Relaxed surfaces of TaSi (Immm)

Miller indices refer to the conventional cell with roughly a = 3.4 Å, b = 5.0 Å, c = 7.8 Å. A slab's termination, or an adsorbate's site, needn't be the most stable one. Unless it was free, the lattice is the bulk crystal's, which may come from another functional.

A (011) slab (8 Si and 8 Ta atoms), relaxed in r2SCAN:
16
Lattice="3.3869 0 0 1.6934 4.6163 0 0 0 29.6447" pbc="T T F"
Si 1.693 3.876 7.359
Ta 3.387 1.893 7.823
Ta 3.387 4.605 9.299
Si 1.693 2.632 9.636
Si 1.693 1.294 11.621
Ta 1.693 3.922 11.926
Ta 3.387 1.906 13.535
Si 3.387 4.539 13.829
Si 3.387 3.236 15.815
Ta 1.693 1.252 16.109
Ta 1.693 3.853 17.719
Si 3.387 1.864 18.023
Si 3.387 0.526 20.009
Ta 3.387 3.17 20.346
Ta 1.693 1.265 21.822
Si 1.693 3.899 22.285

A (110) slab (12 Si and 12 Ta atoms), relaxed in r2SCAN:
24
Lattice="4.9172 0 0 -1.2415 4.7578 0 0 0 30.2311" pbc="T T F"
Si 1.82 2.356 7.51
Ta 4.364 1.81 8.23
Ta 0.65 4.68 8.23
Si 3.108 4.023 8.671
Si 0.726 0.94 10.288
Ta 3.202 0.271 10.907
Ta -0.547 3.167 10.907
Si 1.932 2.5 11.599
Si 3.244 4.199 13.045
Ta 3.223 1.671 13.724
Ta 0.803 3.541 13.724
Si 0.774 1.002 14.382
Si 2.088 2.702 15.849
Ta 2.059 0.164 16.507
Ta -0.361 2.034 16.507
Si 3.293 4.263 17.186
Si 0.93 1.204 18.632
Ta 3.408 0.538 19.324
Ta -0.34 3.434 19.324
Si 2.136 2.765 19.943
Si 3.43 4.44 21.56
Ta 3.415 1.894 22.002
Ta 0.97 3.783 22.002
Si 1.042 1.349 22.721

A (121) slab (14 Si and 14 Ta atoms), relaxed in r2SCAN:
28
Lattice="4.9172 0 0 0.0751 6.864 0 0 0 27.301" pbc="T T F"
Ta 3.237 5.56 7.692
Si 0.797 6.403 7.736
Si 3.121 3.06 7.848
Ta 0.728 3.875 8.316
Ta 1.908 1.238 9.364
Si 4.364 2.1 9.681
Si 1.946 5.508 9.884
Ta 4.416 6.372 10.102
Ta 0.719 3.719 11.348
Si 0.745 1.132 11.723
Si 3.185 4.608 11.695
Ta 3.217 2.012 12.073
Ta 4.479 6.243 13.267
Si 1.957 0.265 13.595
Si 4.479 3.644 13.706
Ta 2.032 4.529 14.034
Ta 3.219 1.897 15.228
Si 0.774 2.777 15.578
Si 3.326 6.165 15.606
Ta 0.8 0.189 15.953
Ta 2.095 4.401 17.199
Si 4.565 5.265 17.417
Si 2.072 1.809 17.62
Ta 4.528 2.671 17.937
Ta 0.791 0.034 18.985
Si 3.315 0.848 19.453
Si 0.797 4.37 19.565
Ta 3.275 5.212 19.609

A (101) slab (10 Si and 10 Ta atoms), relaxed in r2SCAN:
20
Lattice="4.9172 0 0 -2.408 4.2872 0 0 0 29.2064" pbc="T T F"
Ta 1.808 1.82 7.793
Si -0.639 1.774 8.356
Si 0.65 3.976 8.356
Ta -1.787 3.924 9.368
Ta 0.68 2.48 10.561
Si 1.957 0.358 11.516
Si 3.155 2.406 11.516
Ta 4.428 0.287 12.458
Ta -0.454 3.144 13.659
Si 0.818 1.023 14.603
Si 2.018 3.073 14.603
Ta 3.29 0.952 15.547
Ta -1.592 3.81 16.748
Si -0.32 1.69 17.69
Si 0.879 3.738 17.69
Ta 2.156 1.616 18.645
Ta 4.623 0.172 19.838
Si 2.186 0.121 20.851
Si 3.475 2.322 20.851
Ta 1.028 2.276 21.413
